Relaxed crystal structures

Ca3Hf2O7 (Ccce), relaxed in r2SCAN:
{"group": "Ccce", "origin": 2, "cell": {"a": 5.602, "b": 20.581, "c": 5.602}, "sites": [["Ca", "4a", 0, 0.25, 0.25], ["Ca", "8f", 0, 0.0598, 0.25], ["Hf", "8f", 0, 0.6496, 0.25], ["O", "4b", 0, 0.25, 0.75], ["O", "8f", 0, 0.5492, 0.25], ["O", "16i", 0.1777, 0.1518, 0.0722]]}

Sr3Zr2O7 (Ccce), relaxed in r2SCAN:
{"group": "Ccce", "origin": 2, "cell": {"a": 5.757, "b": 21.4, "c": 5.756}, "sites": [["Sr", "4a", 0, 0.25, 0.25], ["Sr", "8f", 0, 0.0613, 0.25], ["Zr", "8f", 0, 0.6514, 0.25], ["O", "4b", 0, 0.25, 0.75], ["O", "8f", 0, 0.5533, 0.25], ["O", "16i", 0.1949, 0.153, 0.055]]}
